Relaxed point defects in LaCaAl2Si2 (P-6m2)

Each is one defect in a periodic cell, named by the atoms that it adds and removes. Nearby atoms may have rearranged, and its site needn't be the most stable one. Unless it was free, the lattice is the bulk crystal's, which may come from another functional.

One Ca vacancy (Al16Ca7La8Si16), relaxed in r2SCAN:
47
Lattice="-8.418 -7.2902 0 0 7.2902 -8.8923 16.8359 14.5803 -17.7845" pbc="T T T"
La 8.418 14.56 -26.585
Si 10.532 15.805 -24.546
Al 12.636 17.043 -24.373
Ca 14.772 18.083 -22.231
Al 10.397 13.448 -20.698
Al 4.218 9.753 -20.089
Al 8.418 9.697 -19.99
Si 14.733 15.779 -20.028
Si 8.418 12.142 -19.946
Si 10.532 15.805 -19.915
La 8.418 14.56 -17.876
La 4.209 7.291 -17.785
La 6.327 10.942 -17.781
La 10.509 10.942 -17.781
Si 6.304 8.515 -15.654
Al 2.095 6.049 -15.589
Si 12.711 12.205 -15.571
Si 2.103 8.488 -15.541
Al 4.199 9.753 -15.481
Si 8.418 12.057 -15.533
Al 6.439 6.158 -14.871
Al 8.418 9.575 -14.877
Ca -2.239 3.748 -13.338
Ca 2.239 3.748 -13.338
Ca 0 7.253 -13.338
Ca 4.067 7.349 -13.338
Al 6.439 6.158 -11.806
Al 8.418 9.575 -11.8
Al -4.218 2.462 -11.196
Si 0 4.767 -11.144
Si 4.293 4.915 -11.105
Al 2.095 6.049 -11.088
Si 2.103 8.488 -11.135
Si 6.304 8.515 -11.023
La -4.209 0.001 -8.892
La -2.091 3.652 -8.895
La 2.091 3.652 -8.895
Al -2.095 -1.241 -6.697
Al 0 2.407 -6.686
Si 0 4.852 -6.731
Si 4.125 4.915 -6.679
Si -2.103 1.198 -6.649
Al -6.439 -1.132 -5.979
Ca -4.067 0.059 -4.446
Ca 2.064 3.503 -4.446
Si -4.293 -2.376 -2.213
Al -2.095 -1.241 -2.196

One La vacancy (Al16Ca8La7Si16), relaxed in r2SCAN:
47
Lattice="-8.418 -7.2902 0 0 7.2902 -8.8923 16.8359 14.5803 -17.7845" pbc="T T T"
Al 12.642 17.084 -24.402
Si 10.539 15.857 -24.308
Ca 6.346 10.986 -22.218
Ca 12.627 14.61 -22.231
Si 14.715 15.857 -20.153
Al 4.194 9.794 -20.059
Si 10.519 15.812 -20.093
Si 8.418 12.082 -20.044
Al 10.516 13.37 -20.02
Al 8.418 9.585 -19.465
La 4.129 7.384 -17.785
La 6.199 11.024 -17.785
La 10.637 11.024 -17.785
La 8.418 14.578 -17.785
Al 8.418 9.585 -16.104
Al 6.449 6.202 -16.037
Al 2.098 6.08 -15.549
Si 2.101 8.521 -15.476
Al 4.194 9.794 -15.51
Si 8.418 12.082 -15.525
Si 12.706 12.249 -15.505
Si 6.297 8.567 -15.416
Ca -2.072 3.696 -13.351
Ca 2.072 3.696 -13.351
Ca 8.418 7.3 -13.405
Ca 4.209 7.32 -13.338
Si 0 4.867 -11.257
Si 2.121 8.567 -11.261
Al -4.194 2.504 -11.167
Si 4.129 4.959 -11.172
Si 6.317 8.521 -11.2
Al 0 2.441 -11.102
Al 6.32 6.08 -11.128
Al 1.969 6.202 -10.64
La -4.129 0.094 -8.892
La -2.08 3.599 -8.892
La 2.08 3.599 -8.892
Al -6.449 -1.089 -7.145
Al -2.098 -1.21 -6.657
Al 0 2.441 -6.683
Si -2.101 1.231 -6.584
Si 4.129 4.959 -6.613
Si 0 4.867 -6.527
Ca -6.346 -3.595 -4.434
Ca 0 0.01 -4.38
Si -4.129 -2.331 -2.279
Al -1.969 -1.089 -1.748

One Al vacancy (Al15Ca8La8Si16), relaxed in r2SCAN:
47
Lattice="-8.418 -7.2902 0 0 7.2902 -8.8923 16.8359 14.5803 -17.7845" pbc="T T T"
Si 10.462 15.811 -24.466
Al 12.596 16.966 -24.397
Ca 14.725 18.219 -22.236
Al 4.21 9.715 -20.061
Al 10.512 13.359 -20.07
Si 10.513 15.794 -20.091
Si 14.726 15.779 -20.051
Al 8.418 9.706 -20.029
Si 8.418 12.134 -20.041
La 8.418 7.31 -17.751
La 8.418 14.557 -17.765
La 12.63 14.568 -17.781
La 6.351 10.908 -17.745
La 10.485 10.908 -17.745
Si 6.374 8.521 -15.574
Si 8.418 12.064 -15.558
Al 2.059 6.067 -15.509
Al 6.28 6.096 -15.516
Si 2.104 8.51 -15.54
Al 4.24 9.676 -15.505
Si 12.606 12.121 -15.531
Ca 0 7.273 -13.356
Ca 4.22 7.289 -13.363
Ca 8.418 7.343 -13.412
Ca 6.369 10.893 -13.401
Ca 10.467 10.893 -13.401
Al -4.21 2.425 -11.169
Si 0 4.842 -11.174
Al 2.11 6.062 -11.176
Al 6.324 6.069 -11.178
Si 2.11 8.489 -11.159
Si 6.322 8.504 -11.199
Si 4.222 4.85 -11.119
Al 0 2.421 -11.008
La -2.122 3.647 -8.878
La 2.122 3.647 -8.878
La 4.206 7.278 -8.888
Al -6.28 -1.194 -6.624
Al -2.059 -1.224 -6.617
Si -2.104 1.22 -6.648
Al 0 2.436 -6.589
Si 4.23 4.83 -6.639
Si 0 4.873 -6.648
Ca -4.22 -0.001 -4.47
Ca 2.111 3.639 -4.451
Al -2.11 -1.228 -2.283
Si -4.222 -2.44 -2.227

One Si vacancy (Al16Ca8La8Si15), relaxed in r2SCAN:
47
Lattice="-8.418 -7.2902 0 0 7.2902 -8.8923 16.8359 14.5803 -17.7845" pbc="T T T"
Al 12.414 16.906 -24.433
Ca 14.657 18.205 -22.279
Al 8.417 9.722 -20.213
Al 4.204 9.717 -20.015
Si 8.412 12.145 -20.025
Al 10.522 13.373 -20.041
Si 10.522 15.798 -20.013
Si 14.732 15.792 -20.037
La -0.004 7.284 -17.764
La 4.213 7.284 -17.764
La 6.358 10.913 -17.76
La 10.522 10.979 -17.814
Si 2.104 8.507 -15.559
Si 6.374 8.531 -15.56
Si 8.404 12.112 -15.557
Si 12.641 12.112 -15.557
Al 2.104 6.064 -15.483
Al 6.323 6.085 -15.499
Al 8.631 9.615 -15.541
Al 4.237 9.71 -15.452
Ca -0.008 7.268 -13.365
Ca 4.217 7.268 -13.365
Ca 6.388 10.915 -13.387
Ca 2.104 3.677 -13.319
Ca 8.388 7.276 -13.324
Al -4.208 2.432 -11.321
Al 2.104 6.093 -11.203
Al 0.005 2.427 -11.123
Si 0.013 4.854 -11.15
Si 4.196 4.854 -11.15
Al 6.304 6.064 -11.136
Si 2.104 8.521 -11.052
Si 6.313 8.501 -11.144
La -2.149 3.623 -8.868
La 2.104 3.676 -8.855
La 4.231 7.274 -8.909
Si -2.165 1.241 -6.667
Si 0.039 4.866 -6.68
Si 4.17 4.866 -6.68
Al -2.114 -1.206 -6.606
Al -6.313 -0.996 -6.631
Al -0.028 2.42 -6.56
Ca -6.313 -3.576 -4.505
Ca -4.179 -0.014 -4.432
Si -4.203 -2.436 -2.241
Al -2.095 -1.226 -2.243
La -0.022 -0.016 -0.017
